Relaxed structures from a DFT study of interstitial H near the interface of amorphous Al2O3 on amorphous SiO2

They can include metastable forms and reference structures, such as a clean host or a free molecule. Learned potentials proposed many of the starting structures, and made any amorphous part.

A periodic cell (Al104HO296Si70, net moment 1 μB), relaxed in HSE06:
471
Lattice="11 11 0 -11 11 0 0 0 24.3453" pbc="T T T"
Al -8.884 8.907 0.008
Al 2.508 2.871 0.099
Al 2.135 8.809 0.052
Al -5.579 12.028 0.094
Al 5.402 12.037 0.103
Al 2.446 13.787 0.09
O 0.962 2.047 0.278
O 2.974 6.199 0.307
Si -3.949 7.516 0.298
Si 7.057 7.452 0.29
O -7.054 8.916 0.29
O 3.946 8.954 0.295
O 0.916 12.9 0.292
O 2.99 17.108 0.309
Si -2.115 5.346 0.428
O 4.075 13.131 0.449
Si -2.195 16.171 0.408
O -0.597 9.854 0.452
O -6.845 13.209 0.455
Al -5.088 15.874 0.621
Al 5.988 15.897 0.571
O 2.067 10.517 0.675
O -8.817 10.595 0.671
Al -0.49 2.951 0.834
Al -10.504 11.416 0.892
Al -0.491 13.841 0.855
Al 0.381 11.285 1.021
Al -1.084 8.075 1.109
O -3.434 15.375 1.142
O -3.356 4.491 1.159
O -5.02 6.618 1.187
O 6.008 6.582 1.222
O 8.076 8.327 1.245
Al -1.167 18.765 1.187
O -1.306 1.455 1.256
O -2.944 8.396 1.254
O -1.319 12.357 1.3
O -1.451 6.224 1.635
O 1.796 8.101 1.639
Al -7.304 10.221 1.574
Al 3.637 10.264 1.567
O -1.494 17.044 1.61
O 1.794 19.119 1.575
O -5.868 11.238 1.708
O 5.11 11.234 1.713
O 2.569 14.52 1.732
O 2.596 3.567 1.756
Al 2.385 6.447 1.922
Al 2.364 17.449 1.877
O 5.415 15.116 2.029
Al 4.162 13.939 2.119
O -5.617 15.136 2.109
Al -6.842 13.93 2.164
O -0.126 3.635 2.405
O -0.128 14.55 2.414
O -10.503 10.888 2.616
Al -2.462 12.235 2.629
Al 8.55 12.278 2.569
O -0.503 19.501 2.578
O -0.474 8.504 2.675
O 0.538 10.901 2.747
O 7.508 10.863 2.741
Al 7.428 9.116 2.841
O -3.512 10.843 2.797
O 1.165 16.559 2.81
Al -0.694 5.277 2.943
O 1.21 5.584 2.891
Al -5.617 6.821 2.93
Al -3.586 9.093 2.864
Al 1.208 9.231 2.944
Al 1.203 20.239 2.865
Al -3.878 4.166 2.963
Al 5.412 6.817 2.969
O -5.188 8.481 3.012
O 5.848 8.472 3.02
O -3.901 13.279 3.024
O 7.114 13.301 3.014
Al -3.904 15.133 3.001
Al -0.697 16.18 2.954
Al 1.521 14.719 3.141
Al 1.503 3.733 3.159
O 3.659 6.534 3.22
O -7.978 9.939 3.16
O 3.033 9.94 3.169
Al -5.074 11.874 3.248
Al 5.933 11.9 3.231
O 3.622 17.549 3.197
O -6.593 12.991 3.627
O 4.414 13.021 3.607
O -2.265 4.482 3.665
O -2.271 15.43 3.67
O 1.626 2.041 3.895
O -4.698 5.626 3.915
O 1.639 13.062 3.934
O -4.661 16.62 3.946
Al 0.288 0.935 4.015
O 9.555 12.381 4.021
O -2.609 8.398 4.12
O 8.409 8.409 4.093
Al 0.291 11.976 4.104
O -1.463 12.367 4.069
O -0.811 17.258 4.321
Al -0.807 18.991 4.326
O 2.748 4.104 4.411
O -0.78 6.269 4.373
Al -0.806 7.996 4.366
O 2.75 15.135 4.388
O 0.962 19.573 4.499
O 0.979 8.585 4.578
Al -7.155 10.321 4.666
Al 3.859 10.328 4.67
O -5.464 10.855 4.674
O 5.552 10.871 4.659
Al 3.025 5.784 4.777
Al 3.034 16.805 4.768
Al -7.876 13.371 4.976
Al 3.141 13.389 4.97
Al -1.877 5.198 5.331
Al -1.889 16.193 5.327
Al -1.623 2.345 5.492
O -0.125 3.215 5.49
O -10.773 10.915 5.511
Al -1.658 13.326 5.538
O -0.142 14.167 5.509
O -7.45 8.836 5.6
O 3.575 8.842 5.611
O 0.221 10.937 5.575
O -8.034 11.558 5.592
O 2.98 11.562 5.601
Al -4.795 5.955 5.747
O 4.398 5.717 5.825
Al -3.12 8.214 5.816
Al 7.89 8.22 5.798
O 4.389 16.744 5.829
Al -4.791 16.95 5.772
O -3.016 6.388 5.993
Al 1.902 8.348 5.998
O -3 17.396 6.004
Al 1.865 19.358 5.955
O -2.639 3.659 6.052
O 2.006 6.607 6.138
O -3.035 10.034 6.136
O 7.974 10.036 6.109
O -2.65 14.667 6.068
O 1.981 17.618 6.108
O -4.901 7.741 6.178
O 6.11 7.738 6.174
O -1.177 8.338 6.22
Al -4.498 11.039 6.218
Al 6.511 11.045 6.208
O -1.163 19.332 6.189
Al -1.318 10.402 6.514
Al 9.688 10.41 6.48
Al -9.406 11.165 6.612
Al 1.616 11.164 6.637
O -4.426 12.689 6.556
O 6.57 12.687 6.567
O -0.716 5.459 6.733
O -7.495 13.981 6.679
O 3.499 13.999 6.668
O -0.709 16.451 6.706
O 9.445 12.204 6.809
Al -6.279 8.552 6.877
Al 4.742 8.558 6.884
O -1.587 12.198 6.86
O -4.915 15.609 7.031
O 6.077 15.604 7.005
Al -0.033 3.912 7.057
Al 7.091 14.187 7.145
Al -0.037 14.901 7.059
Al -3.914 14.182 7.164
Al 4.325 4.557 7.267
O -5.414 10.024 7.261
O 5.612 10.023 7.262
Al 4.321 15.566 7.259
O -9.306 9.519 7.352
O 1.721 9.521 7.378
Al -1.184 6.899 7.621
Al -1.197 17.887 7.603
O 1.266 1.455 7.736
O 1.535 4.237 7.704
O 1.529 15.241 7.696
Al 1.838 5.945 7.839
O 1.274 12.458 7.754
Al 1.824 16.953 7.809
O -0.856 10.447 8.242
O 10.137 10.454 8.214
Al 2.512 2.815 8.257
O 3.537 5.869 8.341
Al 2.509 13.826 8.261
O 3.515 16.868 8.332
Al -0.497 1.299 8.361
O -0.886 3.095 8.401
Al -0.494 12.294 8.381
O -0.88 14.098 8.413
O 0.463 6.95 8.464
O -2.231 8.105 8.541
O -7.006 8.752 8.513
O 4.02 8.755 8.522
O 0.448 17.943 8.453
O -2.233 19.106 8.526
O -2.3 5.681 8.74
O -2.292 16.684 8.747
O 7.334 14.296 8.949
Al -8.569 9.384 9.015
Al 2.455 9.385 9.031
Al -5.293 9.6 8.996
Al 5.724 9.606 9.002
O -3.659 14.293 8.962
O -6.751 14.609 8.973
O 4.235 14.608 8.966
Al -2.042 4.039 9.346
Al -2.063 9.688 9.267
Al 8.944 9.692 9.251
O -3.68 10.364 9.344
O 7.333 10.377 9.34
Al -3.264 6.983 9.399
Al -2.037 15.04 9.358
Al -3.252 17.99 9.416
O -4.787 7.898 9.6
O 6.23 7.912 9.631
O -5.944 11.104 9.724
O 5.068 11.111 9.723
Al -5.183 14.639 9.848
Al 5.808 14.637 9.835
O 1.935 2.723 9.951
O -8.572 10.856 9.971
O 2.439 10.859 9.979
O 1.925 13.731 9.956
Al 3.716 5.334 10.128
Al 3.691 16.329 10.122
O -0.167 1.021 10.195
O 1.765 5.449 10.187
Al 0.688 6.871 10.24
O -0.165 12.019 10.21
O 1.745 16.446 10.197
Al 0.671 17.867 10.232
O 1.906 8.203 10.302
O 1.883 19.203 10.293
O -5.386 16.282 10.399
O 5.594 16.278 10.383
Al -4.335 11.624 10.526
Al 6.674 11.634 10.527
Al -9.42 12.233 10.82
Al 1.586 12.238 10.824
O -1.256 4.15 10.895
O -1.488 9.861 10.877
O 9.521 9.863 10.861
O -2.712 12.213 10.922
O 8.294 12.218 10.931
O -1.247 15.154 10.905
O -3.227 6.721 11.127
O 4.013 6.865 11.117
Al -6.983 10.817 11.111
Al 4.032 10.827 11.111
O -5.083 13.397 11.12
O 5.917 13.403 11.115
O -3.218 17.732 11.146
O 3.989 17.863 11.098
Al -5.158 6.954 11.187
Al 5.864 6.96 11.225
O -0.682 7.242 11.171
Si -1.356 11.408 11.228
Si 9.65 11.409 11.221
O -0.684 18.242 11.185
Al 1.536 3.95 11.284
Al 1.518 14.951 11.293
Si 2.942 7.976 11.614
Si 2.92 18.97 11.606
O 3.337 4.143 11.69
O 3.321 15.147 11.694
O -7.329 9.311 11.867
O 3.695 9.318 11.868
O -5.204 10.907 11.95
O 5.808 10.913 11.951
Si -1.95 7.06 12.128
O -7.921 11.965 12.075
O 3.097 11.985 12.063
O 0.944 2.361 12.197
O 0.941 13.353 12.208
Si -1.945 18.066 12.153
O -3.42 3.977 12.27
O -3.414 14.968 12.27
Si -1.839 4.284 12.395
Si -1.834 15.285 12.406
O 0.92 4.943 12.609
Si -4.565 13.941 12.617
Si 6.426 13.952 12.614
O 0.903 15.934 12.627
O -5.007 7.771 12.73
O -0.836 11.626 12.74
O 10.184 11.625 12.73
O 2.011 7.367 12.76
O 6.017 7.745 12.796
O 1.994 18.359 12.758
O -1.738 5.749 13.042
O -2.434 8.236 13.117
O -1.743 16.747 13.059
O -2.422 19.236 13.157
Si -0.212 2.012 13.318
Si 3.712 4.014 13.286
Si -0.218 13.007 13.326
O 5.302 14.854 13.346
Si 3.7 15.02 13.288
O -1.265 3.198 13.411
O -1.265 14.198 13.423
O -5.688 14.841 13.353
Si -4.916 11.223 13.508
Si 6.086 11.233 13.511
O -4.146 12.663 13.521
O 6.844 12.679 13.523
Si 1.664 5.978 13.558
Si 1.646 16.977 13.568
Si -3.938 8.385 13.75
Si -7.761 12.096 13.706
Si 3.24 12.1 13.695
Si 7.08 8.397 13.806
O 3.089 5.304 14.044
O -7.887 13.68 14.007
O 3.111 13.681 14.009
O -4.125 9.98 14.116
O 6.884 10.001 14.128
O 3.074 16.306 14.051
O -6.351 11.488 14.197
O 4.644 11.487 14.194
O 2.115 11.195 14.402
O -8.868 11.203 14.454
O 0.716 6.427 14.76
O 0.696 17.425 14.773
O 0.173 1.758 14.857
O 0.156 12.742 14.865
O -4.012 7.626 15.174
O 7.028 7.715 15.273
Si -9.94 11.633 15.588
Si 1.086 11.637 15.571
O 0.22 21.38 16.111
Si 0.022 6.516 16.189
O 0.276 10.394 16.16
Si 0.014 17.528 16.21
O -1.157 5.423 16.398
O -0.611 7.99 16.428
O -1.154 16.426 16.45
O -0.625 18.992 16.467
O 1.925 12.334 16.736
Si -4.114 7.793 16.765
O -9.17 12.277 16.828
Si 6.887 7.82 16.87
O -3.851 9.385 17.102
Si -0.294 9.344 17.243
O 1.169 6.244 17.278
O -5.553 7.279 17.272
O 5.432 7.261 17.302
O 7.131 9.393 17.325
O 1.181 17.309 17.292
Si -0.272 20.354 17.255
O -3.159 6.708 17.485
O -2.871 12.174 17.542
O 8.193 12.166 17.589
O 1.814 14.777 17.598
O -3.163 17.706 17.559
O 1.686 3.699 17.72
Si -2.133 5.492 17.694
Si -2.137 16.485 17.744
O -2.793 3.994 17.875
O 3.191 8.229 17.911
Si -3.063 10.554 17.93
O -2.815 14.986 17.91
O -7.714 8.344 17.952
O -1.564 9.977 18.005
Si 1.972 13.251 18.038
Si 1.871 2.169 18.148
O 9.488 9.967 18.066
Si 8.006 10.572 18.076
Si 1.927 16.253 18.229
Si 1.877 5.203 18.262
O 3.444 5.618 18.274
Si 4.226 7.049 18.318
Si -6.726 7.113 18.329
O 3.476 16.698 18.261
O 0.725 9.002 18.433
O 0.805 20.064 18.405
Si -2.956 13.492 18.549
Si 8.04 13.516 18.547
O 3.384 13.001 18.789
O -1.245 6.017 18.948
O -7.691 12.969 18.863
Si -8.73 8.988 19.02
Si 2.229 8.979 18.958
O -1.245 16.966 19.012
O 2.722 10.493 19.095
O 0.823 12.778 19.094
O 0.77 1.62 19.228
O 6.562 13.278 19.197
O -3.888 10.645 19.325
O -4.374 13.251 19.328
O -8.258 10.466 19.383
O 7.343 10.769 19.552
O 1.132 5.251 19.709
O -1.837 13.404 19.74
O 1.179 16.217 19.675
O -1.914 2.484 19.808
Si 3.395 11.751 19.82
O -6.257 7.22 19.892
O 4.689 7.211 19.877
Si -7.644 11.808 19.991
Si -4.606 11.853 20.131
Si 6.38 11.95 20.126
Si -0.319 5.755 20.248
O 4.886 11.385 20.182
Si -0.261 16.688 20.263
O 2.343 19.034 20.327
O 2.346 8.166 20.351
O -6.143 11.55 20.393
Si 0.845 12.292 20.647
Si 0.816 1.387 20.849
O 0.074 10.891 20.881
O -1.241 4.739 21.092
Si -7.335 7.475 21.093
Si 3.649 7.536 21.085
O 2.41 12.128 21.075
O -1.086 15.598 21.104
Si -1.395 3.164 21.196
O -8.604 12.257 21.234
Si -1.358 14.046 21.161
O -0.024 6.931 21.282
O -0.014 17.832 21.341
O 0.022 0.11 21.409
O 0.095 2.638 21.544
Si -1.368 10.431 21.486
O -4.026 11.871 21.61
O 6.667 12.347 21.636
O 0.051 13.353 21.559
O 3.326 6.259 21.998
O -6.723 8.658 22.012
O 4.295 8.686 22.013
O 3.366 17.185 21.993
O -1.176 8.991 22.147
O -1.125 19.964 22.104
O -2.483 13.811 22.297
O -2.392 2.829 22.413
Si -0.061 7.885 22.571
Si 10.102 10.474 22.59
Si -0.028 18.857 22.569
O 8.7 11.233 22.764
O -1.843 11.339 22.816
Si -3.098 12.402 22.79
Si 7.746 12.524 22.799
O 1.394 8.496 22.913
O 1.458 19.426 22.871
O 2.547 4.035 23.209
O 2.531 14.963 23.206
Si 3.45 5.353 23.339
Si -6.075 9.242 23.335
Si 4.952 9.235 23.345
O -5.989 10.818 23.312
O 5.12 10.798 23.314
Si 3.463 16.272 23.339
O 5.024 15.842 23.533
O -5.99 15.918 23.546
O 6.326 8.416 23.62
O -4.662 8.498 23.617
O -3.102 6.342 23.888
O -3.077 17.272 23.895
O -0.605 7.273 23.957
O -0.539 18.329 24.007
H -1.184 10.145 24.081
O -3.957 12.558 24.137
O -0.219 21.383 24.052
O -1.086 4.272 24.233
O 6.957 12.726 24.189
O -1.148 15.116 24.225

A periodic cell (Al104HO296Si70, charge -1), relaxed in HSE06:
471
Lattice="11 11 0 -11 11 0 0 0 24.3453" pbc="T T T"
Al 2.372 19.404 0.044
Al 2.493 2.871 0.147
Al 2.013 8.764 0.096
Al -5.62 12.021 0.111
Al 5.341 12.044 0.127
Al 2.525 13.974 0.171
O 2.918 17.381 0.187
O 1.002 1.958 0.333
Si -1.873 5.447 0.305
Si -3.894 7.526 0.278
Si 7.048 7.469 0.297
O -6.848 8.787 0.31
O 3.895 8.844 0.305
O 2.983 6.096 0.366
Si -2.173 16.211 0.424
Al -4.757 4.982 0.493
H -0.162 9.162 0.486
O 1.058 13.097 0.463
O -6.895 13.165 0.504
O 4.099 13.231 0.526
O -8.706 10.315 0.613
O 2.138 10.483 0.632
Al -5.068 15.857 0.621
Al -0.5 2.888 0.844
Al -10.225 11.243 0.776
Al 0.523 11.367 0.762
Al -0.478 13.887 0.859
O -3.406 15.392 1.148
O -1.501 1.549 1.202
O -3.144 4.521 1.157
O 6.016 6.572 1.227
O -4.96 6.668 1.2
Al -1.007 7.937 1.17
O -2.867 8.355 1.249
O 8.067 8.352 1.249
O -1.334 12.41 1.217
Al -1.174 18.791 1.203
Al -7.217 10.078 1.571
Al 3.651 10.192 1.557
O -1.502 17.079 1.65
O -1.328 6.19 1.695
O 1.776 8.027 1.698
O -5.846 11.188 1.707
O 5.078 11.226 1.728
O 1.893 18.995 1.7
O 2.604 3.572 1.796
O 2.708 14.85 1.771
Al 2.42 17.303 1.922
Al 2.407 6.391 1.97
O 5.578 15.196 1.956
Al 4.269 14.103 2.141
O -5.595 15.108 2.105
Al -6.836 13.918 2.191
O -0.072 3.606 2.405
O -0.11 14.596 2.42
O -10.411 10.873 2.532
O 0.505 10.9 2.547
Al -2.44 12.235 2.556
Al 8.512 12.303 2.562
O -0.471 19.525 2.574
O -0.545 8.537 2.738
Al 7.413 9.14 2.84
O -3.469 10.826 2.772
O 7.473 10.883 2.764
Al -3.773 4.185 2.909
Al -5.545 6.802 2.93
Al -3.545 9.072 2.856
Al 1.147 9.232 2.904
O 1.168 16.578 2.915
Al 1.264 20.203 2.851
Al -0.657 5.211 3.01
O 1.27 5.551 3.03
Al 5.427 6.81 2.97
O -5.166 8.485 3.017
O 5.84 8.474 3.021
O -3.88 13.261 3.016
Al -3.887 15.117 2.995
Al -0.695 16.199 2.984
O 7.103 13.323 3.05
Al 1.524 3.687 3.213
O 3.69 6.511 3.236
O -7.929 9.906 3.164
O 2.999 9.937 3.157
Al -5.041 11.844 3.23
Al 5.912 11.93 3.228
Al 1.528 14.739 3.162
O 3.702 17.446 3.194
O -6.564 12.958 3.635
O 4.439 13.116 3.597
O -2.202 4.422 3.725
O -2.262 15.421 3.685
O 1.662 13.046 3.848
Al 0.307 0.886 3.942
O 1.642 2.001 3.941
O -4.615 5.635 3.934
Al 0.312 11.938 3.947
O -4.649 16.611 3.947
O -1.421 12.394 3.991
O 9.587 12.37 3.983
O 8.414 8.435 4.081
O -2.632 8.37 4.154
O -0.843 17.29 4.334
Al -0.796 19.018 4.318
O 2.81 4.05 4.433
O -0.778 6.264 4.403
Al -0.816 7.988 4.4
O 2.719 15.121 4.453
O 0.978 19.575 4.502
O 0.976 8.595 4.563
Al 3.841 10.32 4.644
Al -7.115 10.3 4.665
O -5.427 10.842 4.673
O 5.52 10.902 4.656
Al 3.005 5.754 4.762
Al 3.049 16.791 4.784
Al -7.833 13.331 4.994
Al 3.15 13.39 4.955
Al -1.894 16.207 5.337
Al -1.591 2.386 5.423
O -0.12 3.31 5.445
Al -1.85 5.194 5.373
O -10.76 10.901 5.47
O 0.233 10.947 5.478
Al -1.606 13.368 5.452
O -0.121 14.263 5.453
O -7.43 8.817 5.604
O 3.568 8.848 5.601
O -7.994 11.529 5.606
O 2.978 11.577 5.567
O 4.384 5.718 5.828
Al -4.762 5.942 5.758
Al -3.12 8.218 5.846
Al 7.888 8.23 5.782
O 4.416 16.724 5.829
Al -4.801 16.951 5.765
Al 1.896 8.347 5.976
O -3.01 17.408 6.012
Al 1.88 19.357 5.952
O -2.611 3.656 6.091
O -2.982 6.391 6.052
O 1.998 6.607 6.13
O -3.026 10.045 6.146
O 7.964 10.054 6.096
O -2.634 14.662 6.063
O 2.002 17.619 6.12
O -4.888 7.723 6.208
O 6.101 7.745 6.151
O -1.164 8.356 6.231
Al -4.493 11.041 6.225
Al 6.494 11.054 6.198
O -1.168 19.355 6.183
Al 9.685 10.436 6.441
Al -1.305 10.431 6.461
Al -9.403 11.162 6.583
Al 1.601 11.176 6.58
O -4.44 12.682 6.597
O 6.563 12.681 6.609
O 9.491 12.238 6.748
O -7.474 13.957 6.701
O 3.518 13.986 6.678
O -0.713 16.479 6.714
O -0.695 5.47 6.776
O -1.538 12.232 6.778
Al -6.271 8.536 6.888
Al 4.733 8.557 6.868
Al -0.03 14.93 7.034
O -4.915 15.606 7.025
O 6.099 15.599 7.024
Al -0.021 3.915 7.052
Al -3.903 14.183 7.154
Al 7.111 14.178 7.159
Al 4.321 4.559 7.264
O -9.305 9.522 7.346
O 1.707 9.539 7.349
O -5.409 10.013 7.26
O 5.605 10.02 7.251
Al 4.34 15.56 7.263
Al -1.192 6.913 7.628
Al -1.193 17.916 7.598
O 1.269 1.454 7.712
O 1.55 4.235 7.697
O 1.272 12.464 7.715
O 1.536 15.25 7.688
Al 1.828 5.953 7.827
Al 1.837 16.96 7.823
O -0.873 10.481 8.2
O 10.112 10.481 8.185
Al 2.51 13.825 8.239
Al -0.494 1.308 8.332
Al 2.517 2.811 8.254
O 3.525 5.875 8.341
Al -0.492 12.316 8.337
O 3.532 16.877 8.332
O -0.871 3.099 8.4
O -0.876 14.114 8.386
O 0.464 6.973 8.469
O -2.248 8.119 8.535
O -7.004 8.753 8.52
O 4.005 8.757 8.507
O 0.453 17.958 8.455
O -2.238 19.119 8.519
O -2.29 16.7 8.749
O -2.291 5.698 8.773
Al -8.571 9.386 9.008
Al 2.437 9.388 9.006
Al -5.296 9.609 8.998
Al 5.711 9.608 8.988
O -3.651 14.306 8.956
O 7.355 14.301 8.964
O -6.755 14.627 8.987
O 4.25 14.627 8.977
Al -2.072 9.714 9.227
Al 8.93 9.71 9.224
Al -2.025 4.048 9.348
O -3.687 10.388 9.332
O 7.318 10.384 9.327
Al -2.031 15.053 9.339
Al -3.265 6.998 9.417
Al -3.253 18.003 9.412
O -4.786 7.92 9.63
O 6.222 7.917 9.623
O -5.951 11.114 9.722
O 5.055 11.109 9.717
Al -5.176 14.652 9.839
Al 5.827 14.651 9.838
O 1.93 2.721 9.946
O 1.931 13.731 9.936
O -8.578 10.854 9.97
O 2.427 10.855 9.969
Al 3.708 5.331 10.121
Al 3.712 16.332 10.116
O -0.17 1.02 10.177
O 1.752 5.449 10.192
Al 0.684 6.878 10.241
O -0.17 12.035 10.178
O 1.753 16.453 10.184
Al 0.672 17.873 10.233
O 1.901 8.211 10.3
O 1.889 19.206 10.296
O -5.386 16.29 10.4
O 5.613 16.291 10.396
Al -4.34 11.639 10.521
Al 6.663 11.636 10.516
O -1.484 9.871 10.835
O 9.514 9.863 10.835
Al -9.428 12.232 10.811
Al 1.58 12.239 10.802
O -1.242 4.148 10.901
O -2.716 12.22 10.921
O 8.287 12.216 10.918
O -1.254 15.155 10.894
O -3.225 6.743 11.147
O 4.004 6.866 11.111
Al -6.987 10.821 11.107
Al 4.019 10.819 11.101
O -5.083 13.41 11.113
O 5.918 13.405 11.11
O -3.219 17.747 11.143
O 3.999 17.863 11.111
Al -5.148 6.969 11.218
Al 5.856 6.964 11.216
O -0.677 7.248 11.189
Si -1.354 11.416 11.198
Si 9.645 11.409 11.199
O -0.679 18.249 11.194
Al 1.521 3.951 11.281
Al 1.528 14.953 11.275
Si 2.933 7.976 11.611
Si 2.926 18.972 11.607
O 3.321 4.143 11.692
O 3.327 15.146 11.684
O -7.321 9.313 11.868
O 3.683 9.318 11.876
O -5.206 10.919 11.946
O 5.805 10.908 11.941
O 3.096 11.988 12.046
Si -1.945 7.069 12.145
O -7.926 11.968 12.068
O 0.933 2.354 12.192
O 0.942 13.355 12.187
Si -1.948 18.068 12.155
O -3.417 3.974 12.268
O -3.42 14.98 12.274
Si -1.835 4.284 12.398
Si -1.838 15.282 12.395
O 0.907 4.934 12.617
Si 6.429 13.948 12.609
Si -4.576 13.956 12.612
O 0.911 15.935 12.609
O -0.824 11.62 12.709
O 10.171 11.617 12.711
O 2.002 7.359 12.757
O 6.005 7.745 12.788
O -4.991 7.766 12.779
O 1.999 18.362 12.759
O -1.743 5.748 13.049
O -2.42 8.245 13.142
O -1.739 16.744 13.05
O -2.434 19.223 13.172
Si -0.224 1.999 13.309
Si 3.695 4.013 13.286
Si -0.216 13 13.305
O 5.303 14.846 13.344
O -5.703 14.851 13.348
Si 3.702 15.015 13.279
O -1.27 3.192 13.413
O -1.264 14.19 13.404
Si -4.923 11.238 13.505
Si 6.081 11.228 13.502
O -4.161 12.682 13.521
O 6.846 12.672 13.516
Si 1.647 5.975 13.562
Si 1.65 16.973 13.559
Si -7.774 12.09 13.7
Si 3.235 12.096 13.678
Si -3.919 8.41 13.783
Si 7.062 8.388 13.809
O -7.898 13.673 14.005
O 3.105 13.676 13.995
O 3.077 16.3 14.043
O 3.071 5.299 14.051
O -4.112 10.011 14.115
O 6.874 9.994 14.125
O -6.363 11.484 14.192
O 4.64 11.487 14.181
O -8.888 11.184 14.426
O 2.11 11.181 14.375
O 0.146 1.725 14.847
O 0.695 6.423 14.763
O 0.154 12.725 14.843
O 0.698 17.411 14.764
O -3.969 7.72 15.242
O 6.975 7.703 15.273
Si -9.947 11.613 15.575
Si 1.085 11.619 15.55
O 0.279 10.378 16.147
O 0.223 21.377 16.15
Si -0.025 6.507 16.185
Si 0.002 17.513 16.196
O -1.234 5.438 16.361
O -0.632 7.988 16.434
O -1.183 16.431 16.425
O -0.63 18.984 16.434
O 1.939 12.325 16.7
Si -4.152 7.822 16.832
O -9.14 12.291 16.771
Si 6.834 7.792 16.873
O -5.624 7.277 17.211
Si -0.299 9.342 17.244
O 1.106 6.209 17.284
O 5.403 7.175 17.313
O -3.922 9.389 17.306
O 7.037 9.37 17.326
O 1.15 17.254 17.286
Si -0.324 20.335 17.257
O -3.236 6.684 17.525
O -2.866 12.166 17.537
O 8.122 12.139 17.579
O -3.169 17.721 17.558
O 1.579 3.675 17.714
Si -2.202 5.462 17.667
O 1.696 14.712 17.66
Si -2.148 16.492 17.731
O -2.851 3.957 17.836
O 3.135 8.106 17.895
O -7.846 8.24 17.879
O -2.828 14.997 17.862
O 9.403 9.935 18.026
O -1.564 9.971 17.999
Si -3.045 10.578 18.043
Si 1.83 2.149 18.114
Si 7.923 10.549 18.069
Si 1.877 13.173 18.051
Si 1.877 16.201 18.244
Si 1.811 5.168 18.27
O 3.393 5.531 18.28
Si 4.188 6.956 18.324
Si -6.795 7.069 18.267
O 3.44 16.63 18.251
O 0.722 9.001 18.433
O 0.703 20.007 18.445
Si -3.016 13.51 18.505
Si 7.983 13.491 18.538
O -1.299 5.937 18.921
Si 2.227 8.917 18.942
O -7.739 12.996 18.853
O 3.263 12.97 18.858
Si -8.79 8.965 18.96
O 2.823 10.398 18.997
O 0.705 12.567 19.011
O -1.252 16.964 19.001
O -8.297 10.466 19.147
O -4.506 13.286 19.131
O 0.726 1.539 19.154
O 6.502 13.269 19.188
O -3.712 10.793 19.517
O 7.246 10.755 19.538
O 1.078 5.236 19.722
O 1.151 16.217 19.698
O -1.963 2.455 19.792
O -6.285 7.254 19.808
Si 3.311 11.673 19.83
O -1.98 13.441 19.766
O 4.64 7.146 19.882
Si -7.672 11.743 19.878
Si -4.676 11.979 20.094
Si 6.314 11.954 20.139
Si -0.397 5.702 20.233
O -6.162 11.402 20.183
O 4.81 11.432 20.267
Si -0.296 16.681 20.281
O 2.357 19.127 20.337
O 2.32 8.149 20.367
Si 0.677 12.164 20.599
Si 0.786 1.326 20.779
O -0.309 10.924 20.904
Si -7.306 7.534 21.044
O 2.23 11.893 21.031
O -1.302 4.684 21.094
Si 3.619 7.499 21.103
O -8.638 12.103 21.147
O -1.165 15.61 21.102
Si -1.392 3.099 21.183
O -0.187 6.925 21.225
Si -1.384 14.043 21.159
O -0.102 0.125 21.354
O 0.14 2.639 21.439
O 0.08 13.411 21.422
O -0.008 17.802 21.372
O -4.399 12.439 21.589
O 6.659 12.369 21.628
O 3.422 17.223 21.922
O 3.319 6.226 22.027
O -6.649 8.656 22
O 4.274 8.663 22.01
O -1.081 19.93 22.106
O -2.31 2.699 22.441
O -1.176 8.946 22.381
Si -0.956 10.535 22.366
O -2.354 13.739 22.403
Si -0.186 7.7 22.625
Si 10.052 10.456 22.576
O -2.441 11.127 22.608
Si 0.011 18.835 22.602
O 8.587 11.099 22.753
Si -3.297 12.475 22.75
Si 7.729 12.456 22.816
O 1.509 19.343 22.919
O 1.311 8.131 23.033
O 2.558 3.986 23.215
O 2.584 15.102 23.25
Si -5.965 9.225 23.317
O -5.942 10.799 23.31
Si 3.521 16.401 23.313
Si 3.454 5.311 23.364
Si 4.886 9.204 23.372
O 5.001 10.78 23.372
O 0.02 11.06 23.486
O -5.978 15.892 23.55
O 6.294 8.432 23.64
O -4.533 8.509 23.551
O 5.056 15.993 23.603
O -3.201 6.233 23.887
O -0.849 6.898 23.909
O -3.066 17.303 23.905
O -0.525 18.33 24.042
O -0.244 21.451 24.011
O -0.927 4.249 24.194
O -4.059 12.678 24.154
O 6.895 12.705 24.168
O -1.095 15.194 24.238
